Relaxed surfaces of Ti7MoN8 (Fm-3m)

Miller indices refer to the conventional cell with roughly a = 8.5 Å. A slab's termination, or an adsorbate's site, needn't be the most stable one. Unless it was free, the lattice is the bulk crystal's, which may come from another functional.

A (100) slab with H added as an adsorbate (1 H, 2 Mo, 16 N and 14 Ti atoms), relaxed in r2SCAN with the first 16 atoms held:
33
Lattice="5.9989 0 0 0 5.9989 0 0 0 21.1067" pbc="T T F"
N 0 0 5.986
N 2.999 0 6.127
N 0 2.999 6.127
N 2.999 2.999 6.161
Ti 1.472 1.472 6.277
Ti 4.527 1.472 6.277
Ti 1.472 4.527 6.277
Ti 4.527 4.527 6.277
Mo 0 0 8.265
Ti 2.999 0 8.265
N 1.531 1.531 8.265
N 4.468 1.531 8.265
Ti 0 2.999 8.265
Ti 2.999 2.999 8.265
N 1.531 4.468 8.265
N 4.468 4.468 8.265
N 2.999 2.999 10.269
N 2.999 0 10.442
Ti 1.552 1.552 10.429
Ti 4.447 1.552 10.429
N 0 2.999 10.442
Ti 1.552 4.447 10.429
Ti 4.447 4.447 10.429
N 0 0 10.455
Ti 0 0 12.419
Ti 2.999 0 12.434
Ti 0 2.999 12.434
Mo 2.999 2.999 12.494
N 1.462 1.462 12.557
N 4.537 1.462 12.557
N 1.462 4.537 12.557
N 4.537 4.537 12.557
H 2.999 2.999 14.223

A (100) slab with H added as an adsorbate (1 H, 2 Mo, 16 N and 14 Ti atoms), relaxed in r2SCAN with the first 16 atoms held:
33
Lattice="5.9989 0 0 0 5.9989 0 0 0 21.1067" pbc="T T F"
N 1.47 1.47 6.047
N 4.529 1.47 6.047
N 1.47 4.529 6.047
N 4.529 4.529 6.047
Ti 0 0 6.181
Ti 2.999 0 6.224
Ti 0 2.999 6.224
Mo 2.999 2.999 6.257
N 0 0 8.177
N 2.999 0 8.221
Ti 1.5 1.5 8.221
Ti 4.499 1.5 8.221
N 0 2.999 8.221
Ti 1.5 4.499 8.221
Ti 4.499 4.499 8.221
N 2.999 2.999 8.265
Ti 3.066 0.028 10.306
Ti 5.971 2.933 10.306
Ti 3.024 2.975 10.335
N 1.529 1.511 10.375
N 4.46 1.539 10.357
N 1.507 4.492 10.368
N 4.488 4.47 10.375
Mo 5.958 0.041 10.534
Ti 1.463 4.536 12.339
Ti 1.47 1.471 12.374
N 2.969 3.029 12.4
Ti 4.528 4.529 12.374
N 0.009 3.006 12.451
N 2.993 5.99 12.451
Ti 4.541 1.458 12.57
N 0.009 5.99 12.732
H 4.404 1.595 14.299

A (100) slab with H added as an adsorbate (1 H, 2 Mo, 16 N and 14 Ti atoms), relaxed in HSE06+D4 with the first 16 atoms held:
33
Lattice="5.9989 0 0 0 5.9989 0 0 0 21.1067" pbc="T T F"
N 0 0 5.986
N 2.999 0 6.127
N 0 2.999 6.127
N 2.999 2.999 6.161
Ti 1.472 1.472 6.277
Ti 4.527 1.472 6.277
Ti 1.472 4.527 6.277
Ti 4.527 4.527 6.277
Mo 0 0 8.265
Ti 2.999 0 8.265
N 1.531 1.531 8.265
N 4.468 1.531 8.265
Ti 0 2.999 8.265
Ti 2.999 2.999 8.265
N 1.531 4.468 8.265
N 4.468 4.468 8.265
N 2.999 2.999 10.208
N 0 0 10.429
N 2.999 0 10.407
Ti 1.562 1.562 10.374
Ti 4.437 1.562 10.374
N 0 2.999 10.407
Ti 1.562 4.437 10.374
Ti 4.437 4.437 10.374
Ti 0 0 12.339
Ti 2.999 0 12.357
Ti 0 2.999 12.357
Mo 2.999 2.999 12.386
N 1.451 1.451 12.474
N 4.548 1.451 12.474
N 1.451 4.548 12.474
N 4.548 4.548 12.474
H 2.999 2.999 14.112

A (100) slab with S added as an adsorbate (2 Mo, 16 N, 1 S and 14 Ti atoms), relaxed in r2SCAN with the first 16 atoms held:
33
Lattice="5.9989 0 0 0 5.9989 0 0 0 21.1067" pbc="T T F"
N 0 0 5.986
N 2.999 0 6.127
N 0 2.999 6.127
N 2.999 2.999 6.161
Ti 1.472 1.472 6.277
Ti 4.527 1.472 6.277
Ti 1.472 4.527 6.277
Ti 4.527 4.527 6.277
Mo 0 0 8.265
Ti 2.999 0 8.265
N 1.531 1.531 8.265
N 4.468 1.531 8.265
Ti 0 2.999 8.265
Ti 2.999 2.999 8.265
N 1.531 4.468 8.265
N 4.468 4.468 8.265
N 2.999 0 10.414
Ti 1.541 1.541 10.375
Ti 4.457 1.541 10.375
N 0 2.999 10.414
N 2.999 2.999 10.403
Ti 1.541 4.457 10.375
Ti 4.457 4.458 10.375
N 0 0 10.451
Ti 0 0 12.385
Ti 3 0 12.411
Ti 5.998 2.999 12.411
N 1.473 1.473 12.507
N 4.526 1.473 12.507
N 1.473 4.526 12.507
N 4.526 4.526 12.507
Mo 3 2.999 12.853
S 2.999 2.999 14.997

A (100) slab with S added as an adsorbate (2 Mo, 16 N, 1 S and 14 Ti atoms), relaxed in r2SCAN with the first 16 atoms held:
33
Lattice="5.9989 0 0 0 5.9989 0 0 0 21.1067" pbc="T T F"
N 1.47 1.47 6.047
N 4.529 1.47 6.047
N 1.47 4.529 6.047
N 4.529 4.529 6.047
Ti 0 0 6.181
Ti 2.999 0 6.224
Ti 0 2.999 6.224
Mo 2.999 2.999 6.257
N 0 0 8.177
N 2.999 0 8.221
Ti 1.5 1.5 8.221
Ti 4.499 1.5 8.221
N 0 2.999 8.221
Ti 1.5 4.499 8.221
Ti 4.499 4.499 8.221
N 2.999 2.999 8.265
N 1.529 1.529 10.349
Ti 5.952 3.048 10.322
N 4.477 4.477 10.349
Ti 3.048 5.953 10.323
N 4.477 1.517 10.378
Ti 3.01 3.01 10.372
N 1.516 4.477 10.378
Mo 0.02 0.021 10.522
Ti 1.443 1.443 12.34
Ti 4.516 1.416 12.391
N 2.954 2.955 12.382
Ti 1.417 4.515 12.391
N 5.984 2.96 12.451
N 2.96 5.984 12.451
N 5.944 5.943 12.673
Ti 4.429 4.429 12.965
S 4.244 4.246 15.054

A (100) slab with S added as an adsorbate (2 Mo, 16 N, 1 S and 14 Ti atoms), relaxed in HSE06+D4 with the first 16 atoms held:
33
Lattice="5.9989 0 0 0 5.9989 0 0 0 21.1067" pbc="T T F"
N 0 0 5.986
N 2.999 0 6.127
N 0 2.999 6.127
N 2.999 2.999 6.161
Ti 1.472 1.472 6.277
Ti 4.527 1.472 6.277
Ti 1.472 4.527 6.277
Ti 4.527 4.527 6.277
Mo 0 0 8.265
Ti 2.999 0 8.265
N 1.531 1.531 8.265
N 4.468 1.531 8.265
Ti 0 2.999 8.265
Ti 2.999 2.999 8.265
N 1.531 4.468 8.265
N 4.468 4.468 8.265
Ti 1.557 1.557 10.306
Ti 4.442 1.557 10.305
Ti 1.557 4.442 10.306
Ti 4.442 4.442 10.305
N 0 0 10.417
N 2.999 0 10.376
N 0 2.999 10.376
N 2.999 2.999 10.384
Ti 0 0 12.294
Ti 3 0 12.317
Ti 5.995 2.999 12.317
N 1.453 1.454 12.418
N 4.545 1.452 12.418
N 1.453 4.545 12.418
N 4.545 4.546 12.418
Mo 3.001 2.999 12.737
S 3 2.999 14.859

A (100) slab with H added as an adsorbate (1 H, 4 Mo, 32 N and 28 Ti atoms), relaxed in r2SCAN with the first 32 atoms held:
65
Lattice="5.9989 5.9989 0 -5.9989 5.9989 0 0 0 21.1067" pbc="T T F"
N 0 0 5.986
N 0 5.999 5.986
N 0 2.999 6.127
N -2.999 5.999 6.127
N 2.999 5.999 6.127
N 0 8.998 6.127
N -2.999 2.999 6.161
N 2.999 2.999 6.161
Ti -1.472 1.472 6.277
Ti 1.472 1.472 6.277
Ti -4.527 4.527 6.277
Ti -1.472 4.527 6.277
Ti 1.472 4.527 6.277
Ti 4.527 4.527 6.277
Ti -1.472 7.471 6.277
Ti 1.472 7.471 6.277
Mo 0 0 8.265
N -1.531 1.531 8.265
N 1.531 1.531 8.265
Ti -2.999 2.999 8.265
Ti 0 2.999 8.265
Ti 2.999 2.999 8.265
N -4.468 4.468 8.265
N -1.531 4.468 8.265
N 1.531 4.468 8.265
N 4.468 4.468 8.265
Ti -2.999 5.999 8.265
Mo 0 5.999 8.265
Ti 2.999 5.999 8.265
N -1.531 7.53 8.265
N 1.531 7.53 8.265
Ti 0 8.998 8.265
N -2.999 2.999 10.304
N 2.999 2.999 10.27
Ti -1.532 1.532 10.422
Ti 1.555 1.555 10.427
N 0.003 2.999 10.434
Ti 1.555 4.444 10.427
Ti 4.444 4.444 10.427
Ti -4.467 4.467 10.422
Ti -1.532 4.467 10.422
N -2.999 6.002 10.434
N 2.999 5.996 10.434
Ti 1.532 7.53 10.422
Ti -1.555 7.554 10.427
N -0.003 8.998 10.434
N 0 0 10.452
N 0 5.999 10.452
Ti 0 0 12.421
Mo -2.999 2.999 12.352
Ti 0.016 2.999 12.425
Ti -2.999 6.014 12.425
Ti 0 5.999 12.421
Ti 2.999 5.983 12.425
Ti -0.016 8.998 12.425
Mo 2.999 2.999 12.488
N -1.47 1.47 12.571
N 1.456 1.456 12.557
N -4.529 4.529 12.571
N -1.47 4.529 12.571
N 1.456 4.543 12.557
N 4.543 4.543 12.557
N -1.456 7.455 12.557
N 1.47 7.469 12.571
H 2.999 2.999 14.226

A (100) slab with H added as an adsorbate (1 H, 4 Mo, 32 N and 28 Ti atoms), relaxed in r2SCAN with the first 32 atoms held:
65
Lattice="5.9989 5.9989 0 -5.9989 5.9989 0 0 0 21.1067" pbc="T T F"
N -1.47 1.47 6.047
N 1.47 1.47 6.047
N -4.529 4.529 6.047
N -1.47 4.529 6.047
N 1.47 4.529 6.047
N 4.529 4.529 6.047
N -1.47 7.468 6.047
N 1.47 7.468 6.047
Ti 0 0 6.181
Ti 0 2.999 6.224
Ti -2.999 5.999 6.224
Ti 0 5.999 6.181
Ti 2.999 5.999 6.224
Ti 0 8.998 6.224
Mo -2.999 2.999 6.257
Mo 2.999 2.999 6.257
N 0 0 8.177
Ti -1.5 1.5 8.221
Ti 1.5 1.5 8.221
N 0 2.999 8.221
Ti -4.499 4.499 8.221
Ti -1.5 4.499 8.221
Ti 1.5 4.499 8.221
Ti 4.499 4.499 8.221
N -2.999 5.999 8.221
N 0 5.999 8.177
N 2.999 5.999 8.221
Ti -1.5 7.499 8.221
Ti 1.5 7.499 8.221
N 0 8.998 8.221
N -2.999 2.999 8.265
N 2.999 2.999 8.265
Ti -2.999 3 10.3
Ti 0.024 2.959 10.307
Ti 2.975 2.975 10.328
Ti -3.04 6.022 10.307
Ti 2.988 5.999 10.301
Ti 0 8.987 10.301
N 1.524 1.524 10.357
N -1.511 4.487 10.372
N 1.516 4.476 10.369
N 4.483 4.483 10.361
N -1.523 7.515 10.369
N 1.529 7.528 10.362
N 4.478 7.516 10.368
N 1.517 10.476 10.368
Mo 0.019 0.019 10.52
Mo 0.013 6.012 10.522
Ti -1.474 4.525 12.349
Ti 4.536 4.536 12.344
Ti -1.467 1.471 12.362
N -2.999 3 12.432
N 3.026 3.026 12.403
Ti -4.528 4.532 12.362
Ti 1.47 4.521 12.362
Ti -1.477 7.469 12.362
Ti 1.464 7.463 12.356
N -0.009 3.006 12.457
N -2.993 5.989 12.457
N 2.997 5.999 12.476
N 0 8.996 12.476
Ti 1.459 1.459 12.572
N -0.006 5.992 12.72
N 5.993 5.993 12.722
H 1.592 1.592 14.316

A (100) slab (4 Mo, 32 N and 28 Ti atoms), relaxed in r2SCAN with the first 32 atoms held:
64
Lattice="5.9989 5.9989 0 -5.9989 5.9989 0 0 0 21.1067" pbc="T T F"
N 0 0 5.986
N 0 5.999 5.986
N 0 2.999 6.127
N -2.999 5.999 6.127
N 2.999 5.999 6.127
N 0 8.998 6.127
N -2.999 2.999 6.161
N 2.999 2.999 6.161
Ti -1.472 1.472 6.277
Ti 1.472 1.472 6.277
Ti -4.527 4.527 6.277
Ti -1.472 4.527 6.277
Ti 1.472 4.527 6.277
Ti 4.527 4.527 6.277
Ti -1.472 7.471 6.277
Ti 1.472 7.471 6.277
Mo 0 0 8.265
N -1.531 1.531 8.265
N 1.531 1.531 8.265
Ti -2.999 2.999 8.265
Ti 0 2.999 8.265
Ti 2.999 2.999 8.265
N -4.468 4.468 8.265
N -1.531 4.468 8.265
N 1.531 4.468 8.265
N 4.468 4.468 8.265
Ti -2.999 5.999 8.265
Mo 0 5.999 8.265
Ti 2.999 5.999 8.265
N -1.531 7.53 8.265
N 1.531 7.53 8.265
Ti 0 8.998 8.265
N -2.999 2.999 10.305
N 2.999 2.999 10.305
N 0 0 10.447
Ti -1.53 1.53 10.417
Ti 1.53 1.53 10.417
N 0 2.999 10.425
Ti -4.469 4.469 10.417
Ti -1.53 4.469 10.417
Ti 1.53 4.469 10.417
Ti 4.469 4.469 10.417
N -2.999 5.999 10.425
N 0 5.999 10.447
N 2.999 5.999 10.425
Ti -1.53 7.529 10.417
Ti 1.53 7.529 10.417
N 0 8.998 10.425
Ti 0 0 12.425
Mo -2.999 2.999 12.35
Ti -0.001 2.999 12.412
Mo 2.999 2.999 12.351
Ti -2.999 5.998 12.412
Ti 0 5.999 12.425
Ti 2.999 6 12.412
Ti 0.001 8.998 12.412
N -1.468 1.468 12.576
N 1.468 1.468 12.576
N -4.531 4.531 12.576
N -1.468 4.531 12.576
N 1.468 4.531 12.576
N 4.531 4.531 12.576
N -1.468 7.467 12.576
N 1.468 7.467 12.576

A (100) slab with S added as an adsorbate (4 Mo, 32 N, 1 S and 28 Ti atoms), relaxed in r2SCAN with the first 32 atoms held:
65
Lattice="5.9989 5.9989 0 -5.9989 5.9989 0 0 0 21.1067" pbc="T T F"
N 0 0 5.986
N 0 5.999 5.986
N 0 2.999 6.127
N -2.999 5.999 6.127
N 2.999 5.999 6.127
N 0 8.998 6.127
N -2.999 2.999 6.161
N 2.999 2.999 6.161
Ti -1.472 1.472 6.277
Ti 1.472 1.472 6.277
Ti -4.527 4.527 6.277
Ti -1.472 4.527 6.277
Ti 1.472 4.527 6.277
Ti 4.527 4.527 6.277
Ti -1.472 7.471 6.277
Ti 1.472 7.471 6.277
Mo 0 0 8.265
N -1.531 1.531 8.265
N 1.531 1.531 8.265
Ti -2.999 2.999 8.265
Ti 0 2.999 8.265
Ti 2.999 2.999 8.265
N -4.468 4.468 8.265
N -1.531 4.468 8.265
N 1.531 4.468 8.265
N 4.468 4.468 8.265
Ti -2.999 5.999 8.265
Mo 0 5.999 8.265
Ti 2.999 5.999 8.265
N -1.531 7.53 8.265
N 1.531 7.53 8.265
Ti 0 8.998 8.265
N -3 2.999 10.308
N 0 0 10.446
Ti -1.528 1.528 10.419
Ti 1.547 1.546 10.365
N -0.002 2.999 10.421
N 3 2.999 10.408
Ti -4.472 4.472 10.416
Ti -1.528 4.471 10.419
Ti 1.547 4.452 10.365
Ti 4.453 4.453 10.365
N -3 5.997 10.421
N 0 5.999 10.446
N 2.999 6.001 10.421
Ti -1.546 7.545 10.365
Ti 1.527 7.526 10.416
N 0.003 8.998 10.421
Ti -0.001 0.001 12.406
Mo -2.996 2.999 12.355
Ti 0.027 2.999 12.408
Ti -2.999 6.027 12.408
Ti -0.001 5.998 12.406
Ti 3 5.971 12.408
Ti -0.029 8.998 12.408
N 1.467 1.466 12.507
N 1.467 4.533 12.507
N 4.534 4.533 12.508
N -1.465 7.465 12.508
N -1.467 1.467 12.565
N -4.531 4.531 12.561
N -1.467 4.532 12.565
N 1.468 7.466 12.561
Mo -2.997 8.998 12.794
S 2.998 2.999 14.963

A (100) slab with S added as an adsorbate (4 Mo, 32 N, 1 S and 28 Ti atoms), relaxed in r2SCAN with the first 32 atoms held:
65
Lattice="5.9989 5.9989 0 -5.9989 5.9989 0 0 0 21.1067" pbc="T T F"
N -1.47 1.47 6.047
N 1.47 1.47 6.047
N -4.529 4.529 6.047
N -1.47 4.529 6.047
N 1.47 4.529 6.047
N 4.529 4.529 6.047
N -1.47 7.468 6.047
N 1.47 7.468 6.047
Ti 0 0 6.181
Ti 0 2.999 6.224
Ti -2.999 5.999 6.224
Ti 0 5.999 6.181
Ti 2.999 5.999 6.224
Ti 0 8.998 6.224
Mo -2.999 2.999 6.257
Mo 2.999 2.999 6.257
N 0 0 8.177
Ti -1.5 1.5 8.221
Ti 1.5 1.5 8.221
N 0 2.999 8.221
Ti -4.499 4.499 8.221
Ti -1.5 4.499 8.221
Ti 1.5 4.499 8.221
Ti 4.499 4.499 8.221
N -2.999 5.999 8.221
N 0 5.999 8.177
N 2.999 5.999 8.221
Ti -1.5 7.499 8.221
Ti 1.5 7.499 8.221
N 0 8.998 8.221
N -2.999 2.999 8.265
N 2.999 2.999 8.265
Ti -2.972 3.027 10.341
Ti 2.992 2.991 10.309
Ti -0.042 3.052 10.311
N -1.51 4.489 10.345
Ti -2.947 5.957 10.312
Ti 2.99 5.999 10.309
N 1.544 7.542 10.339
Ti -0.001 8.987 10.31
N 1.511 1.511 10.376
N 1.517 4.475 10.363
N 4.47 4.47 10.372
N -1.525 7.516 10.362
N 4.479 7.517 10.373
N 1.517 10.478 10.374
Mo 0.024 6.023 10.495
Mo 5.991 5.991 10.53
Ti 1.456 7.456 12.331
Ti 1.46 1.461 12.354
N -0.005 2.984 12.45
N 2.986 2.986 12.423
Ti 1.427 4.517 12.361
Ti 4.521 4.521 12.363
N -3.015 5.992 12.449
Ti -1.481 7.424 12.361
Ti 4.531 7.464 12.373
N 2.973 8.972 12.386
Ti 1.466 10.529 12.374
N 2.982 5.987 12.469
N -0.011 8.98 12.469
N -0.042 5.956 12.652
N 5.991 5.99 12.723
Ti -1.548 4.45 12.957
S -1.715 4.289 15.071

A (100) slab with N added as an adsorbate (4 Mo, 33 N and 28 Ti atoms), relaxed in r2SCAN with the first 32 atoms held:
65
Lattice="5.9989 5.9989 0 -5.9989 5.9989 0 0 0 21.1067" pbc="T T F"
N 0 0 5.986
N 0 5.999 5.986
N 0 2.999 6.127
N -2.999 5.999 6.127
N 2.999 5.999 6.127
N 0 8.998 6.127
N -2.999 2.999 6.161
N 2.999 2.999 6.161
Ti -1.472 1.472 6.277
Ti 1.472 1.472 6.277
Ti -4.527 4.527 6.277
Ti -1.472 4.527 6.277
Ti 1.472 4.527 6.277
Ti 4.527 4.527 6.277
Ti -1.472 7.471 6.277
Ti 1.472 7.471 6.277
Mo 0 0 8.265
N -1.531 1.531 8.265
N 1.531 1.531 8.265
Ti -2.999 2.999 8.265
Ti 0 2.999 8.265
Ti 2.999 2.999 8.265
N -4.468 4.468 8.265
N -1.531 4.468 8.265
N 1.531 4.468 8.265
N 4.468 4.468 8.265
Ti -2.999 5.999 8.265
Mo 0 5.999 8.265
Ti 2.999 5.999 8.265
N -1.531 7.53 8.265
N 1.531 7.53 8.265
Ti 0 8.998 8.265
N -3.001 2.999 10.305
Ti -1.531 1.53 10.413
Ti 1.552 1.552 10.352
N -0.002 2.999 10.422
N 2.999 2.999 10.38
Ti 1.552 4.447 10.352
Ti 4.447 4.447 10.352
Ti -4.469 4.469 10.412
Ti -1.531 4.468 10.413
N -2.999 5.997 10.422
N 2.999 6 10.422
Ti 1.53 7.529 10.412
Ti -1.552 7.551 10.352
N 0.001 8.998 10.422
N -0.001 0 10.459
N -0.001 5.998 10.459
Ti 0 0 12.407
Mo -2.998 2.999 12.354
Ti 0.023 2.999 12.399
Ti -2.999 6.023 12.399
Ti 0 5.999 12.407
Ti 3 5.975 12.399
Ti -0.024 8.998 12.399
N 1.479 1.479 12.505
N 1.479 4.52 12.505
N 4.519 4.519 12.504
N -1.479 7.478 12.504
N -1.465 1.464 12.568
N -4.535 4.534 12.566
N -1.465 4.535 12.568
N 1.464 7.464 12.566
Mo 2.999 2.999 13.073
N 3 2.999 14.716
